Relaxed surfaces of NdSc7Hf8N16 (R-3m)

Miller indices refer to the conventional cell with roughly a = 6.4 Å, c = 31.6 Å. A slab's termination, or an adsorbate's site, needn't be the most stable one. Unless it was free, the lattice is the bulk crystal's, which may come from another functional.

A (10-14) slab (24 Hf, 48 N, 3 Nd and 21 Sc atoms), relaxed in r2SCAN with the first 32 atoms held:
96
Lattice="6.4318 0 0 0 12.901 0 0 0 27.0883" pbc="T T F"
Hf 0 0.05 12.331
Hf 3.216 0.052 12.343
N 1.623 4.852 12.347
N 4.809 4.852 12.347
N 1.535 11.436 12.315
N 4.897 11.436 12.315
N 1.623 1.636 12.36
N 4.809 1.636 12.36
Sc 0 3.244 12.354
Sc 3.216 3.244 12.354
Hf 0 6.437 12.376
Hf 3.216 6.436 12.364
N 1.535 7.953 12.393
N 4.897 7.953 12.393
Sc 0 9.694 12.354
Nd 3.216 9.694 12.354
N 0 0.065 14.488
N 3.216 0.045 14.606
Hf 1.617 1.647 14.607
Hf 4.815 1.647 14.607
N 0 3.221 14.64
N 3.216 3.225 14.617
Sc 1.608 4.847 14.631
Sc 4.824 4.847 14.631
N 0 6.47 14.645
N 3.216 6.473 14.621
Sc 1.608 11.298 14.631
Sc 4.824 11.298 14.631
Hf 1.599 8.048 14.654
Hf 4.833 8.048 14.654
N 0 9.649 14.656
N 3.216 9.629 14.774
Nd 0 6.48 7.541
N 1.596 1.662 7.831
N 4.836 1.662 7.831
N 1.679 4.721 7.833
N 4.753 4.721 7.833
N 1.661 8.242 7.779
N 4.771 8.242 7.779
N 1.587 11.324 7.826
N 4.845 11.324 7.826
Sc 0 0.042 7.899
Sc 3.216 0.049 7.905
Sc 3.216 6.477 7.932
Hf 3.216 9.729 7.879
Hf 0 9.769 7.942
Hf 0 3.17 7.961
Hf 3.216 3.212 7.963
N 3.216 9.746 9.915
N 0 9.728 10.036
N 0 0.026 10.065
N 3.216 0.027 10.077
Sc 1.612 1.621 10.118
Sc 4.82 1.621 10.118
N 0 3.26 10.054
N 3.216 3.26 10.06
Hf 1.599 4.879 10.096
Hf 4.832 4.879 10.096
N 0 6.44 10.071
N 3.216 6.456 10.09
Sc 1.594 8.056 10.081
Sc 4.838 8.056 10.081
Hf 1.609 11.364 10.085
Hf 4.823 11.364 10.085
Nd 0 0.016 16.898
Sc 3.216 0.026 16.889
N 1.688 1.733 16.898
N 4.744 1.733 16.898
Hf 0 3.225 16.88
Hf 3.216 3.237 16.875
N 1.599 4.839 16.946
N 4.832 4.839 16.946
Sc 0 6.463 16.882
Sc 3.216 6.465 16.881
N 1.598 8.051 16.924
N 4.833 8.051 16.924
Hf 0 9.62 16.909
Hf 3.216 9.617 16.93
N 1.681 11.165 16.991
N 4.75 11.165 16.991
Hf 1.607 4.851 19.045
Hf 4.825 4.851 19.045
Sc 1.619 1.619 19.11
Sc 4.812 1.619 19.11
N 0 3.279 19.144
Sc 1.604 8.024 19.105
Sc 4.828 8.024 19.105
Hf 1.614 11.271 19.107
Hf 4.818 11.271 19.107
N 3.216 3.277 19.156
N 0 6.391 19.175
N 3.216 6.388 19.173
N 0 9.682 19.16
N 3.216 9.693 19.214
N 3.216 12.84 19.165
N 0 12.799 19.381
